Relaxed crystal structures

Li3Sr3Zn (Imm2), relaxed in r2SCAN:
{"group": "Imm2", "cell": {"a": 4.582, "b": 4.891, "c": 21.705}, "sites": [["Li", "2a", 0, 0, 0], ["Li", "2a", 0, 0, 0.2641], ["Li", "2b", 0, 0.5, 0.0788], ["Sr", "2a", 0, 0, 0.4441], ["Sr", "2a", 0, 0, 0.8152], ["Sr", "2b", 0, 0.5, 0.6426], ["Zn", "2b", 0, 0.5, 0.2024]]}

Li3Sr3Cd (Imm2), relaxed in r2SCAN:
{"group": "Imm2", "cell": {"a": 4.572, "b": 4.978, "c": 22.185}, "sites": [["Li", "2a", 0, 0, 0], ["Li", "2a", 0, 0, 0.268], ["Li", "2b", 0, 0.5, 0.0755], ["Sr", "2a", 0, 0, 0.4448], ["Sr", "2a", 0, 0, 0.8199], ["Sr", "2b", 0, 0.5, 0.6418], ["Cd", "2b", 0, 0.5, 0.2017]]}

Li3Sr3Ag (Imm2), relaxed in r2SCAN:
{"group": "Imm2", "cell": {"a": 4.587, "b": 4.849, "c": 21.754}, "sites": [["Li", "2a", 0, 0, 0], ["Li", "2a", 0, 0, 0.2637], ["Li", "2b", 0, 0.5, 0.0791], ["Sr", "2a", 0, 0, 0.4433], ["Sr", "2a", 0, 0, 0.814], ["Sr", "2b", 0, 0.5, 0.6436], ["Ag", "2b", 0, 0.5, 0.2023]]}

Na3Sr3Zn (Imm2), relaxed in r2SCAN:
{"group": "Imm2", "cell": {"a": 4.414, "b": 5.388, "c": 24.036}, "sites": [["Na", "2a", 0, 0, 0], ["Na", "2a", 0, 0, 0.2748], ["Na", "2b", 0, 0.5, 0.081], ["Sr", "2a", 0, 0, 0.4325], ["Sr", "2a", 0, 0, 0.8168], ["Sr", "2b", 0, 0.5, 0.6569], ["Zn", "2b", 0, 0.5, 0.2072]]}

K3Sr3Zn (Imm2), relaxed in r2SCAN:
{"group": "Imm2", "cell": {"a": 4.353, "b": 4.355, "c": 42.305}, "sites": [["K", "2a", 0, 0, 0], ["K", "2a", 0, 0, 0.2632], ["K", "2b", 0, 0.5, 0.0971], ["Sr", "2a", 0, 0, 0.4186], ["Sr", "2a", 0, 0, 0.8473], ["Sr", "2b", 0, 0.5, 0.6744], ["Zn", "2b", 0, 0.5, 0.1975]]}

Na3Sr3Cd (Imm2), relaxed in r2SCAN:
{"group": "Imm2", "cell": {"a": 4.351, "b": 5.542, "c": 24.443}, "sites": [["Na", "2a", 0, 0, 0], ["Na", "2a", 0, 0, 0.2769], ["Na", "2b", 0, 0.5, 0.0786], ["Sr", "2a", 0, 0, 0.4333], ["Sr", "2a", 0, 0, 0.8222], ["Sr", "2b", 0, 0.5, 0.6563], ["Cd", "2b", 0, 0.5, 0.2069]]}

K3Sr (Pm-3m), relaxed in r2SCAN:
{"group": "Pm-3m", "cell": {"a": 6.555}, "sites": [["Sr", "1a", 0, 0, 0], ["K", "3c", 0, 0.5, 0.5]]}
